Relaxed point defects in ZrHf2N4 (Fd-3m)

Each is one defect in a periodic cell, named by the atoms that it adds and removes. Nearby atoms may have rearranged, and its site needn't be the most stable one. Unless it was free, the lattice is the bulk crystal's, which may come from another functional.

N in place of one Zr atom (Hf24N49Zr11, charge +1), loosely relaxed in r2SCAN:
84
Lattice="-9.0727 -4.5363 4.5363 -4.5363 4.5363 9.0727 -4.5363 9.0727 -4.5363" pbc="T T T"
Hf -4.499 6.782 -2.288
N -6.694 6.921 -2.224
N -4.627 6.93 -0.126
N -6.691 9.024 -0.123
Hf -2.214 2.263 -0.004
Hf -9.064 4.557 0.025
Hf -6.795 6.839 -0.039
N -4.509 2.201 0.065
N -6.9 4.644 0.066
N -9.006 6.734 0.069
N -11.287 4.49 0.63
Zr -7.965 1.157 1.135
Zr -7.964 10.227 1.105
N -11.885 5.081 1.718
N -4.487 0.065 2.208
N -11.405 2.097 2.197
N -2.352 2.149 2.189
Hf -4.553 2.33 2.231
N -8.894 4.604 2.195
Hf -6.8 4.58 2.23
N -6.897 6.74 2.161
Hf -9.068 6.783 2.242
N -9.152 -0.066 2.305
Hf -2.474 0.003 2.261
N -6.716 2.351 2.335
N -12.968 4.487 2.316
N -4.586 4.464 2.331
N -11.28 6.16 2.322
N -9.2 8.964 2.306
Zr -10.263 3.463 3.344
Zr -5.743 -1.158 3.436
Zr -5.682 7.956 3.393
N -9.272 -2.07 4.334
N -4.628 2.359 4.44
N -6.711 4.472 4.446
N -9.2 6.894 4.406
N -11.299 8.966 4.407
N -11.302 -0.065 4.454
Hf -9.082 -0.052 4.524
Hf -6.859 2.308 4.459
Hf -13.581 4.558 4.547
Hf -4.588 4.569 4.51
Hf -11.364 6.783 4.543
Hf -9.097 9.058 4.51
N -6.896 0.109 4.643
N -9.032 2.275 4.574
N -13.536 6.735 4.599
N -6.916 9.168 4.594
N -8.998 11.269 4.607
N -11.409 4.606 4.713
Zr -12.472 1.157 5.641
Zr -7.969 5.662 5.639
Zr -12.499 10.23 5.643
N -8.964 0.109 6.711
N -6.875 2.24 6.73
Hf -9.148 2.308 6.748
N -13.541 4.644 6.706
N -4.415 4.607 6.703
N -11.444 6.741 6.709
N -9.011 9.168 6.689
Hf -6.814 0.229 6.794
Hf -11.378 4.579 6.807
Hf -13.647 6.842 6.812
N -6.769 6.847 6.837
Hf -6.814 9.047 6.795
N -11.271 2.351 6.889
N -9.162 4.471 6.897
N -15.829 6.918 6.909
N -13.727 9.024 6.915
Zr -10.172 -1.156 7.865
Zr -10.214 7.958 7.924
Zr -5.635 3.474 7.972
N -9.165 2.359 8.978
N -11.275 4.465 9.02
Hf -9.095 4.57 9.02
N -13.73 6.929 8.977
N -11.4 0.067 9.122
N -13.541 2.201 9.097
Hf -11.375 2.329 9.054
Hf -15.893 6.779 9.105
N -6.902 4.608 9.191
Hf -11.345 0.002 11.135
N -11.417 2.148 11.253
Hf -13.613 2.264 11.391

N in place of one Zr atom (Hf24N49Zr11, charge -1), loosely relaxed in r2SCAN:
84
Lattice="-9.0727 -4.5363 4.5363 -4.5363 4.5363 9.0727 -4.5363 9.0727 -4.5363" pbc="T T T"
Hf -4.562 6.592 -2.248
N -6.694 6.918 -2.191
N -11.144 4.326 -0.207
N -4.608 6.92 -0.12
N -6.697 8.988 -0.113
Hf -2.241 2.263 0.012
Hf -9.131 4.521 0.002
Hf -6.816 6.773 0.021
N -4.505 2.169 0.088
N -6.858 4.625 0.08
N -8.978 6.719 0.075
Zr -7.919 1.124 1.131
Zr -7.941 10.215 1.102
N -12.815 5.342 1.458
N -13.446 4.682 2.125
N -4.529 0.033 2.223
N -2.356 2.126 2.2
N -11.473 2.191 2.183
Hf -4.581 2.32 2.248
N -8.991 4.615 2.182
N -6.846 6.722 2.174
N -9.167 -0.052 2.317
Hf -2.518 -0.033 2.305
N -6.725 2.354 2.349
N -4.611 4.44 2.332
Hf -6.831 4.551 2.282
Hf -9.142 6.796 2.265
Hf -11.356 9.038 2.275
N -9.124 9.024 2.345
N -11.152 7.011 2.464
Zr -10.248 3.416 3.379
Zr -5.684 7.908 3.435
Zr -5.766 -1.206 3.468
N -9.297 -2.064 4.342
N -4.632 2.349 4.439
N -6.714 4.468 4.439
N -11.311 -0.051 4.453
Hf -9.096 -0.039 4.538
Hf -4.535 4.53 4.54
Hf -11.348 6.814 4.488
N -9.126 6.89 4.477
N -11.256 9.028 4.484
Hf -9.047 9.051 4.48
N -6.908 0.105 4.622
N -9.011 2.246 4.608
Hf -6.825 2.273 4.554
N -11.47 4.614 4.611
N -13.533 6.672 4.604
N -6.89 9.128 4.617
Hf -13.642 4.514 4.741
N -8.997 11.268 4.662
Zr -12.483 1.148 5.669
Zr -7.937 5.659 5.658
Zr -12.469 10.234 5.654
N -9.005 0.096 6.725
N -6.884 2.245 6.735
N -13.532 4.599 6.746
N -4.457 4.605 6.713
N -11.424 6.711 6.745
N -9.004 9.128 6.724
Hf -9.072 2.253 6.792
Hf -11.304 4.541 6.81
N -15.79 6.839 6.84
Hf -13.583 6.853 6.822
Hf -15.873 9.039 6.841
N -13.648 8.985 6.843
N -11.261 2.353 6.867
N -9.166 4.468 6.896
N -6.771 6.88 6.859
Zr -10.194 -1.171 7.915
Zr -5.66 3.421 7.972
Zr -10.229 7.912 7.952
N -9.16 2.351 8.978
N -11.264 4.435 8.979
Hf -9.104 4.538 9.034
N -13.649 6.843 8.979
N -11.414 0.058 9.104
N -13.521 2.169 9.128
Hf -11.349 2.235 9.06
Hf -15.879 6.844 9.062
N -6.904 4.6 9.209
N -11.436 2.166 11.239
Hf -15.833 4.504 11.309
Hf -13.614 2.245 11.399

N in place of one Zr atom (Hf24N49Zr11, charge -3, atomic moments summing to 1.4 μB), loosely relaxed in r2SCAN:
84
Lattice="-9.0727 -4.5363 4.5363 -4.5363 4.5363 9.0727 -4.5363 9.0727 -4.5363" pbc="T T T"
Hf -4.554 6.718 -2.249
N -6.727 6.872 -2.172
N -11.114 4.338 -0.238
N -4.614 6.878 -0.075
N -6.725 8.973 -0.071
Hf -2.205 2.272 -0.002
Hf -9.114 4.532 -0.009
Hf -6.811 6.78 0.023
N -4.485 2.181 0.082
N -6.848 4.617 0.082
N -8.973 6.727 0.077
Zr -7.906 1.136 1.118
Zr -7.93 10.223 1.109
N -13.054 5.205 1.715
N -4.501 0.047 2.211
N -11.438 2.194 2.18
N -2.351 2.154 2.191
Hf -4.55 2.29 2.249
N -8.973 4.626 2.176
N -6.836 6.724 2.186
N -9.154 -0.035 2.294
Hf -2.378 -0.028 2.296
N -6.715 2.36 2.346
N -4.602 4.437 2.33
Hf -6.81 4.551 2.269
Hf -9.117 6.82 2.269
Hf -11.321 9.052 2.272
N -13.751 4.391 2.391
N -9.1 9.042 2.35
N -11.11 7.051 2.467
Zr -5.725 -1.177 3.449
Zr -10.238 3.443 3.361
Zr -5.665 7.942 3.411
N -9.276 -2.027 4.298
N -11.292 -0.044 4.449
N -4.618 2.36 4.435
N -6.692 4.477 4.433
Hf -9.075 -0.024 4.517
Hf -6.804 2.288 4.544
Hf -4.508 4.54 4.527
Hf -11.336 6.818 4.471
N -9.112 6.89 4.48
N -11.244 9.034 4.481
Hf -9.041 9.077 4.515
N -6.885 0.121 4.611
N -8.993 2.27 4.595
Hf -13.624 4.52 4.623
N -11.437 4.622 4.612
N -13.523 6.699 4.608
N -6.88 9.14 4.614
N -8.986 11.266 4.635
Zr -12.468 10.228 5.65
Zr -12.471 1.139 5.677
Zr -7.925 5.658 5.658
N -8.978 0.116 6.706
N -6.859 2.273 6.731
N -13.516 4.61 6.729
N -4.435 4.62 6.694
N -11.408 6.724 6.743
N -8.985 9.144 6.717
Hf -9.051 2.275 6.781
Hf -11.313 4.553 6.794
Hf -13.576 6.825 6.802
N -15.775 6.854 6.841
N -6.751 6.885 6.845
N -13.635 8.983 6.835
Hf -15.85 9.06 6.83
N -11.242 2.365 6.86
N -9.157 4.479 6.896
Zr -10.156 -1.171 7.883
Zr -10.202 7.938 7.937
Zr -5.624 3.451 7.972
Hf -11.329 2.247 9.049
N -9.147 2.362 8.966
N -11.25 4.442 8.974
N -13.644 6.855 8.98
N -11.386 0.061 9.072
N -13.506 2.181 9.1
Hf -9.075 4.547 9.056
Hf -15.873 6.869 9.064
N -6.893 4.612 9.179
N -11.408 2.187 11.225
Hf -15.854 4.539 11.31
Hf -13.596 2.273 11.374

N in place of one Zr atom (Hf24N49Zr11, charge -5), loosely relaxed in r2SCAN:
84
Lattice="-9.0727 -4.5363 4.5363 -4.5363 4.5363 9.0727 -4.5363 9.0727 -4.5363" pbc="T T T"
Hf -4.452 6.885 -2.275
N -6.73 6.863 -2.181
Hf -6.761 9.051 -2.239
N -11.12 4.334 -0.238
N -4.59 6.879 -0.074
N -6.73 8.988 -0.058
Hf -2.219 2.262 0
Hf -9.118 4.546 -0.034
Hf -6.789 6.815 -0.008
N -4.49 2.186 0.088
N -6.859 4.635 0.077
N -8.975 6.745 0.06
Zr -7.946 1.142 1.13
Zr -7.938 10.226 1.092
N -11.278 2.029 2.093
N -4.513 0.064 2.225
N -2.39 2.216 2.184
N -9.002 4.647 2.16
Hf -6.82 4.558 2.248
N -6.854 6.733 2.17
Hf -9.13 6.847 2.247
N -9.136 -0.097 2.3
Hf -4.553 2.253 2.265
N -6.745 2.375 2.338
N -13.863 4.505 2.296
N -4.63 4.454 2.328
N -9.127 9.063 2.329
N -11.131 7.058 2.459
N -12.546 4.254 2.564
Zr -10.427 3.557 3.254
Zr -5.727 -1.154 3.436
Zr -5.654 7.947 3.369
N -9.278 -2.05 4.333
N -11.314 -0.056 4.432
N -4.646 2.368 4.434
N -6.711 4.489 4.424
Hf -9.111 -0.023 4.491
Hf -6.873 2.309 4.516
Hf -13.527 4.543 4.457
Hf -4.527 4.539 4.514
Hf -11.305 6.838 4.484
N -9.101 6.932 4.464
N -11.237 9.069 4.468
Hf -9.063 9.122 4.512
N -6.911 0.136 4.601
N -9.052 2.302 4.561
N -13.491 6.728 4.581
N -6.884 9.116 4.569
N -8.961 11.297 4.608
N -11.274 4.72 4.776
Zr -7.97 5.643 5.646
Zr -12.473 1.133 5.679
Zr -12.469 10.24 5.652
N -9.005 0.133 6.696
Hf -9.095 2.316 6.739
N -6.885 2.278 6.716
N -13.509 4.631 6.706
N -4.441 4.599 6.687
Hf -6.83 9.049 6.745
N -8.981 9.17 6.696
Hf -6.819 -0.011 6.79
Hf -11.352 4.595 6.828
Hf -13.592 6.818 6.759
N -11.407 6.774 6.768
N -6.753 6.823 6.836
N -15.764 6.853 6.813
N -13.651 8.995 6.821
Hf -15.866 9.064 6.835
N -11.27 2.376 6.876
N -9.154 4.478 6.937
Zr -10.164 -1.158 7.874
Zr -10.186 7.976 7.941
Zr -5.646 3.459 7.962
N -13.631 6.87 8.945
N -9.166 2.36 8.969
N -11.268 4.449 9.037
Hf -15.837 6.845 9.044
N -11.401 0.062 9.073
N -13.519 2.181 9.107
Hf -11.344 2.258 9.061
Hf -9.075 4.53 9.087
N -6.923 4.616 9.148
N -11.412 2.173 11.233
Hf -13.62 2.264 11.391

N in place of one Zr atom (Hf24N49Zr11, charge +2, atomic moments summing to 0.8 μB), loosely relaxed in r2SCAN:
84
Lattice="-9.0727 -4.5363 4.5363 -4.5363 4.5363 9.0727 -4.5363 9.0727 -4.5363" pbc="T T T"
Hf -4.504 6.735 -2.29
N -6.694 6.916 -2.22
N -4.624 6.933 -0.126
N -6.685 9.022 -0.123
Hf -2.204 2.262 -0.004
Hf -9.03 4.563 0.024
Hf -6.784 6.842 -0.049
N -4.51 2.2 0.071
N -6.911 4.638 0.062
N -8.996 6.737 0.08
N -11.374 4.561 0.574
Zr -7.957 1.161 1.132
Zr -7.962 10.227 1.107
N -11.968 5.111 1.638
N -4.477 0.068 2.209
N -11.413 2.125 2.193
N -2.351 2.154 2.185
Hf -4.542 2.322 2.236
N -13.032 4.56 2.232
N -8.925 4.618 2.197
Hf -6.801 4.553 2.241
N -11.396 6.182 2.209
N -6.902 6.745 2.167
Hf -8.995 6.791 2.245
N -9.152 -0.054 2.303
Hf -2.458 -0.001 2.259
N -6.719 2.359 2.343
N -4.603 4.467 2.329
N -9.195 8.96 2.316
Zr -5.734 -1.16 3.439
Zr -10.233 3.43 3.375
Zr -5.67 7.95 3.398
N -9.267 -2.078 4.34
N -4.62 2.356 4.444
N -6.71 4.468 4.441
N -9.202 6.891 4.403
N -11.29 8.961 4.411
N -11.303 -0.055 4.454
Hf -9.074 -0.063 4.532
Hf -6.845 2.297 4.475
Hf -4.58 4.569 4.515
Hf -9.098 9.05 4.508
N -6.892 0.102 4.646
N -9.014 2.259 4.593
Hf -13.584 4.561 4.574
N -13.526 6.735 4.609
Hf -11.36 6.792 4.611
N -6.904 9.172 4.595
N -8.995 11.255 4.612
N -11.411 4.619 4.681
Zr -12.473 1.16 5.648
Zr -7.968 5.656 5.639
Zr -12.501 10.225 5.645
N -8.96 0.102 6.714
N -6.869 2.233 6.737
N -13.543 4.637 6.693
N -4.423 4.616 6.706
N -11.438 6.744 6.703
N -9.011 9.173 6.701
Hf -6.807 0.221 6.799
Hf -9.132 2.297 6.762
Hf -11.365 4.552 6.806
Hf -13.654 6.841 6.821
N -6.778 6.863 6.829
N -11.264 2.358 6.887
N -9.166 4.468 6.897
N -15.826 6.917 6.913
N -13.73 9.021 6.923
Zr -10.167 -1.16 7.872
Zr -10.208 7.95 7.935
Zr -5.629 3.468 7.977
N -9.161 2.356 8.986
N -11.277 4.467 9.003
Hf -9.091 4.57 9.027
N -13.732 6.935 8.981
N -11.398 0.068 9.128
N -13.536 2.199 9.098
Hf -11.37 2.322 9.064
Hf -15.896 6.734 9.102
N -6.9 4.614 9.184
Hf -11.347 0 11.146
N -11.422 2.154 11.255
Hf -13.611 2.264 11.403
Hf -15.861 4.508 11.353

N in place of one Zr atom (Hf24N49Zr11, charge -2, atomic moments summing to 0.7 μB), loosely relaxed in r2SCAN:
84
Lattice="-9.0727 -4.5363 4.5363 -4.5363 4.5363 9.0727 -4.5363 9.0727 -4.5363" pbc="T T T"
Hf -4.556 6.653 -2.245
N -6.709 6.891 -2.182
N -11.129 4.336 -0.221
N -4.606 6.894 -0.095
N -6.693 8.989 -0.109
Hf -2.217 2.276 -0.001
Hf -9.116 4.531 -0.004
Hf -6.807 6.78 0.019
N -4.491 2.184 0.083
N -6.849 4.625 0.08
N -8.97 6.729 0.075
Zr -7.902 1.139 1.122
Zr -7.924 10.227 1.098
N -12.948 5.147 1.613
N -4.506 0.04 2.206
N -2.34 2.137 2.194
N -11.451 2.194 2.178
Hf -4.558 2.312 2.246
N -8.977 4.628 2.177
N -6.831 6.73 2.175
N -9.151 -0.036 2.304
Hf -2.45 -0.034 2.294
N -6.71 2.362 2.349
N -4.598 4.44 2.333
N -13.65 4.456 2.289
Hf -6.814 4.558 2.273
Hf -9.122 6.822 2.27
N -9.1 9.044 2.341
Hf -11.332 9.054 2.275
N -11.12 7.043 2.466
Zr -10.238 3.435 3.368
Zr -5.668 7.931 3.421
Zr -5.738 -1.182 3.454
N -9.28 -2.034 4.317
N -4.618 2.361 4.435
N -6.695 4.479 4.433
N -11.298 -0.04 4.451
Hf -9.083 -0.021 4.528
Hf -6.811 2.287 4.549
Hf -4.515 4.546 4.536
Hf -11.332 6.825 4.477
N -9.111 6.893 4.478
N -11.246 9.039 4.484
Hf -9.04 9.071 4.494
N -6.892 0.118 4.616
N -8.997 2.268 4.597
N -11.448 4.624 4.612
N -13.522 6.682 4.6
N -6.879 9.138 4.616
N -8.982 11.265 4.648
Hf -13.626 4.512 4.69
Zr -12.472 1.149 5.677
Zr -7.924 5.663 5.658
Zr -12.468 10.237 5.65
N -8.985 0.111 6.715
N -6.863 2.265 6.731
N -13.51 4.607 6.736
N -4.441 4.62 6.706
N -11.41 6.726 6.743
N -8.988 9.146 6.718
Hf -9.055 2.274 6.782
Hf -11.3 4.556 6.804
Hf -13.573 6.849 6.813
N -15.775 6.853 6.835
N -13.642 8.989 6.839
Hf -15.86 9.057 6.831
N -11.243 2.365 6.864
N -9.153 4.478 6.893
N -6.754 6.889 6.85
Zr -10.172 -1.164 7.901
Zr -10.211 7.931 7.943
Zr -5.636 3.437 7.972
N -9.151 2.363 8.968
N -11.253 4.443 8.979
Hf -9.085 4.553 9.043
N -13.641 6.854 8.977
N -11.394 0.065 9.087
N -13.509 2.182 9.11
Hf -11.335 2.248 9.054
Hf -15.867 6.857 9.059
N -6.895 4.612 9.188
N -11.417 2.181 11.235
Hf -15.835 4.531 11.311
Hf -13.601 2.27 11.383

N in place of one Zr atom (Hf24N49Zr11, charge -4, atomic moments summing to 0.7 μB), loosely relaxed in r2SCAN:
84
Lattice="-9.0727 -4.5363 4.5363 -4.5363 4.5363 9.0727 -4.5363 9.0727 -4.5363" pbc="T T T"
Hf -4.47 6.866 -2.265
Hf -6.795 9.053 -2.259
N -6.729 6.86 -2.18
N -11.131 4.332 -0.227
N -4.579 6.899 -0.091
N -6.699 8.992 -0.079
Hf -2.219 2.273 -0.004
Hf -9.131 4.549 -0.015
Hf -6.809 6.798 -0.015
N -4.487 2.186 0.082
N -6.859 4.635 0.074
N -8.973 6.747 0.059
Zr -7.941 1.143 1.133
Zr -7.934 10.224 1.088
N -11.284 2.049 2.098
N -4.494 0.06 2.218
N -2.39 2.211 2.185
N -8.999 4.641 2.166
Hf -6.817 4.563 2.249
N -6.848 6.739 2.166
N -9.135 -0.092 2.299
Hf -4.551 2.267 2.257
N -6.739 2.375 2.336
N -13.832 4.54 2.283
N -4.626 4.456 2.323
Hf -9.129 6.845 2.257
N -9.122 9.059 2.327
N -12.559 4.28 2.475
N -11.133 7.049 2.454
Zr -10.383 3.527 3.282
Zr -5.729 -1.156 3.431
Zr -5.661 7.94 3.389
N -9.277 -2.049 4.332
N -11.31 -0.054 4.434
N -4.64 2.364 4.433
N -6.706 4.489 4.421
Hf -9.103 -0.026 4.492
Hf -6.861 2.306 4.516
Hf -4.528 4.539 4.515
Hf -11.321 6.836 4.474
N -9.112 6.919 4.464
N -11.247 9.057 4.464
Hf -9.071 9.118 4.515
N -6.905 0.136 4.597
N -9.048 2.303 4.56
Hf -13.566 4.542 4.592
N -13.506 6.715 4.592
N -6.893 9.116 4.575
N -8.97 11.294 4.614
N -11.357 4.688 4.744
Zr -7.959 5.65 5.645
Zr -12.47 10.238 5.65
Zr -12.47 1.137 5.677
N -9.004 0.133 6.695
Hf -9.091 2.305 6.748
N -6.885 2.271 6.713
N -13.517 4.628 6.708
N -4.438 4.6 6.686
Hf -6.824 9.058 6.746
N -8.983 9.175 6.698
Hf -6.816 -0.016 6.783
Hf -11.32 4.599 6.84
N -11.404 6.767 6.758
N -6.75 6.834 6.838
N -15.766 6.85 6.813
Hf -13.581 6.854 6.782
N -13.65 8.997 6.829
Hf -15.871 9.065 6.839
N -11.266 2.379 6.873
N -9.159 4.484 6.923
Zr -10.165 -1.159 7.874
Zr -10.186 7.973 7.937
Zr -5.644 3.451 7.951
N -13.632 6.869 8.948
N -9.161 2.365 8.966
N -11.263 4.452 9.021
Hf -15.844 6.841 9.039
N -11.398 0.063 9.075
N -13.515 2.18 9.106
Hf -11.341 2.25 9.057
Hf -9.074 4.534 9.087
N -6.904 4.609 9.165
N -11.408 2.173 11.231
Hf -13.617 2.269 11.39

Hf in place of one N atom (Hf25N47Zr12, charge +3), loosely relaxed in r2SCAN:
84
Lattice="-9.0727 -4.5363 4.5363 -4.5363 4.5363 9.0727 -4.5363 9.0727 -4.5363" pbc="T T T"
Hf -6.802 9.118 -2.164
Hf -4.562 6.745 -2.131
N -6.783 6.887 -2.112
Hf -2.211 2.307 0.008
N -11.274 4.544 -0.048
Hf -9.051 4.544 0.036
Hf -6.826 6.828 0.042
N -4.64 6.874 -0.014
N -6.74 9.012 -0.039
N -4.396 2.24 0.053
N -6.89 4.65 0.126
N -9.147 6.769 0.123
Hf -11.48 6.655 0.273
Zr -13.414 4.721 0.48
Zr -7.924 1.13 1.132
Zr -7.923 10.234 1.181
N -4.313 0.232 2.045
N -11.428 2.196 2.215
N -2.302 2.247 2.197
Hf -4.466 2.348 2.217
N -8.977 4.684 2.233
N -6.865 6.763 2.233
N -9.147 -0.078 2.345
Hf -11.343 0.021 2.277
N -6.698 2.347 2.324
Hf -6.787 4.545 2.285
N -13.744 4.362 2.44
N -4.608 4.507 2.391
Hf -8.945 6.848 2.374
N -9.153 9.065 2.4
Zr -5.454 -0.91 3.233
Zr -10.227 3.456 3.391
Zr -5.639 7.972 3.453
N -11.266 9.013 4.448
N -9.061 -2.216 4.466
N -11.248 -0.062 4.457
Hf -9.086 0.024 4.517
Hf -6.794 2.246 4.461
N -4.61 2.337 4.459
N -6.693 4.425 4.493
N -9.156 6.94 4.469
Hf -9.074 9.14 4.547
N -6.869 -0.083 4.606
N -9.004 2.189 4.583
Hf -4.514 4.526 4.554
Hf -13.575 4.562 4.576
N -11.413 4.658 4.648
N -13.482 6.723 4.642
N -6.888 9.197 4.628
N -8.997 11.429 4.64
Hf -11.322 6.825 4.678
Zr -12.451 1.14 5.701
Zr -7.913 5.698 5.657
Zr -12.473 10.209 5.708
N -6.959 2.11 6.602
N -8.978 0.087 6.715
Hf -9.102 2.274 6.737
N -11.389 6.745 6.748
N -9.001 9.157 6.724
N -13.496 4.625 6.774
N -4.433 4.606 6.829
Hf -15.823 9.044 6.773
Hf -6.82 0.074 6.867
N -11.252 2.369 6.934
Hf -11.332 4.544 6.854
N -9.094 4.46 6.861
Hf -13.607 6.809 6.861
N -15.764 6.909 6.918
N -6.691 6.896 6.879
N -13.669 8.987 6.927
Zr -5.786 3.278 7.753
Zr -10.138 -1.131 7.949
Zr -10.192 7.977 7.98
N -9.102 2.381 9.011
N -11.175 4.466 9.025
Hf -8.968 4.567 9.003
N -13.67 6.909 9.025
Hf -11.267 2.282 9.076
N -6.681 4.632 9.148
Hf -15.858 6.827 9.13
N -11.383 0.107 9.189
N -13.471 2.194 9.185
Hf -13.621 2.312 11.29
N -11.361 2.223 11.497

Hf in place of one N atom (Hf25N47Zr12, charge +5, atomic moments summing to 1.3 μB), loosely relaxed in r2SCAN:
84
Lattice="-9.0727 -4.5363 4.5363 -4.5363 4.5363 9.0727 -4.5363 9.0727 -4.5363" pbc="T T T"
Hf -6.795 9.128 -2.158
Hf -4.546 6.741 -2.137
N -6.793 6.894 -2.102
Hf -2.239 2.322 0
N -11.294 4.543 -0.049
Hf -9.03 4.535 0.036
Hf -6.784 6.828 0.026
N -4.644 6.872 -0.013
N -6.751 9.002 -0.036
N -4.388 2.233 0.051
N -6.897 4.647 0.128
N -9.177 6.771 0.148
Hf -11.482 6.659 0.153
Zr -13.419 4.712 0.505
Zr -7.925 1.13 1.133
Zr -7.927 10.23 1.179
N -4.306 0.238 2.036
N -11.44 2.195 2.216
N -2.302 2.243 2.196
Hf -4.46 2.358 2.224
N -8.983 4.695 2.232
N -6.865 6.752 2.248
N -9.15 -0.08 2.338
Hf -11.34 0.018 2.265
N -6.693 2.339 2.327
Hf -6.78 4.538 2.281
N -13.733 4.376 2.449
N -4.609 4.507 2.386
Hf -8.891 6.854 2.359
N -9.175 9.039 2.385
Zr -5.411 -0.877 3.238
Zr -10.227 3.457 3.391
Zr -5.63 7.974 3.462
Hf -6.8 2.275 4.45
N -11.264 9.003 4.44
N -9.058 -2.23 4.459
N -11.239 -0.07 4.459
Hf -9.099 0.044 4.513
N -4.619 2.324 4.458
N -6.696 4.413 4.499
N -9.168 6.945 4.457
Hf -9.086 9.123 4.543
N -6.864 -0.112 4.625
N -9.007 2.183 4.581
Hf -4.507 4.53 4.554
Hf -13.563 4.572 4.581
N -13.47 6.728 4.644
N -6.9 9.2 4.62
N -9.007 11.469 4.642
N -11.408 4.669 4.652
Hf -11.313 6.839 4.744
Zr -12.447 1.14 5.704
Zr -7.923 5.693 5.651
Zr -12.474 10.206 5.708
N -6.966 2.101 6.609
N -8.97 0.076 6.709
Hf -9.118 2.271 6.746
N -9.004 9.161 6.718
Hf -6.822 0.113 6.846
N -13.497 4.625 6.777
N -4.435 4.607 6.81
N -11.388 6.741 6.771
Hf -15.826 9.03 6.768
N -11.255 2.363 6.946
N -9.089 4.449 6.862
Hf -11.338 4.532 6.862
Hf -13.623 6.807 6.861
N -15.768 6.905 6.92
N -6.7 6.894 6.874
N -13.674 8.987 6.928
Zr -5.792 3.295 7.727
Zr -10.141 -1.128 7.952
Zr -10.182 7.981 7.987
N -9.1 2.383 9.013
N -11.17 4.466 9.031
Hf -8.986 4.561 9.001
N -13.686 6.917 9.031
Hf -11.27 2.28 9.084
Hf -15.846 6.809 9.125
N -11.385 0.107 9.19
N -13.467 2.192 9.187
N -6.642 4.634 9.159
Hf -13.644 2.303 11.287
N -11.352 2.229 11.532

Hf in place of one N atom (Hf25N47Zr12, charge +7), loosely relaxed in r2SCAN:
84
Lattice="-9.0727 -4.5363 4.5363 -4.5363 4.5363 9.0727 -4.5363 9.0727 -4.5363" pbc="T T T"
Hf -4.538 6.739 -2.127
N -6.817 6.912 -2.093
Hf -6.775 9.138 -2.143
Hf -2.259 2.328 0.009
Hf -9.024 4.535 0.044
N -11.34 4.578 -0.023
Hf -6.755 6.828 0.016
N -4.641 6.877 -0.009
N -6.767 8.999 -0.032
N -4.378 2.224 0.054
N -6.908 4.65 0.134
N -9.217 6.768 0.18
Zr -13.451 4.666 0.503
Zr -7.929 1.122 1.135
Zr -7.932 10.221 1.19
N -4.283 0.253 2.02
N -11.456 2.195 2.216
N -2.294 2.247 2.194
Hf -4.449 2.371 2.231
N -8.986 4.709 2.238
N -9.155 -0.095 2.337
Hf -11.346 0.011 2.27
N -6.689 2.325 2.322
Hf -6.775 4.524 2.276
N -6.844 6.742 2.259
N -13.714 4.396 2.447
N -4.614 4.507 2.381
Hf -8.83 6.856 2.365
N -9.205 9.012 2.376
Zr -5.323 -0.808 3.244
Zr -10.228 3.462 3.391
Zr -5.618 7.983 3.469
Hf -6.809 2.288 4.433
N -11.268 8.994 4.43
Hf -6.943 -2.403 4.5
N -9.024 -2.273 4.472
N -11.235 -0.08 4.46
Hf -9.108 0.054 4.511
N -4.626 2.295 4.453
N -6.699 4.402 4.504
Hf -4.507 4.532 4.545
N -9.183 6.949 4.45
Hf -9.095 9.119 4.547
N -6.865 -0.15 4.642
N -9.013 2.175 4.574
Hf -13.542 4.586 4.591
N -13.456 6.735 4.65
N -6.912 9.203 4.618
N -9.019 11.503 4.638
N -11.401 4.683 4.657
Hf -11.306 6.851 4.821
Zr -7.936 5.687 5.645
Zr -12.446 1.136 5.706
Zr -12.477 10.201 5.71
N -6.98 2.102 6.598
N -8.96 0.065 6.703
Hf -9.138 2.271 6.741
Hf -15.83 8.995 6.747
N -9.013 9.167 6.715
Hf -6.83 0.162 6.84
N -13.496 4.628 6.779
N -4.434 4.604 6.784
N -11.387 6.739 6.816
N -9.085 4.437 6.859
Hf -11.344 4.522 6.875
Hf -13.629 6.81 6.876
N -15.771 6.903 6.931
N -6.706 6.889 6.876
N -13.686 8.989 6.937
N -11.26 2.36 6.95
Zr -5.804 3.313 7.685
Zr -10.135 -1.123 7.957
Zr -10.172 7.992 8.008
N -9.097 2.381 9.013
N -11.165 4.461 9.037
Hf -8.992 4.555 8.991
N -13.702 6.923 9.043
Hf -11.266 2.275 9.089
Hf -15.834 6.784 9.133
N -11.389 0.104 9.191
N -13.463 2.184 9.185
N -6.609 4.635 9.16
Hf -13.685 2.29 11.262
N -11.323 2.251 11.526
